Relaxed point defects in V2Nb3Si3 (P63/mcm)

Each is one defect in a periodic cell, named by the atoms that it adds and removes. Nearby atoms may have rearranged, and its site needn't be the most stable one. Unless it was free, the lattice is the bulk crystal's, which may come from another functional.

One interstitial He atom (HeNb6Si6V4), relaxed in r2SCAN with the lattice free:
17
Lattice="0 0 -5.0104 -7.4335 0 -0.0001 -3.7167 6.4374 -0.0001" pbc="T T T"
Nb -5.669 0.06 -3.785
Si -3.044 0.06 -3.785
Nb -8.365 1.617 -3.786
Si -5.961 2.668 -3.785
Si -9.678 3.89 -3.785
Nb -4.648 4.941 -3.786
V -3.75 2.206 -2.529
V -7.467 4.352 -2.529
He -7.466 0.06 -1.281
Si -4.534 0.06 -1.28
Nb -1.987 0.06 -1.28
Nb -6.489 1.752 -1.28
Si -8.933 2.6 -1.28
Si -5.216 3.958 -1.28
Nb -10.206 4.805 -1.28
V -3.75 2.206 -0.031
V -7.467 4.352 -0.031
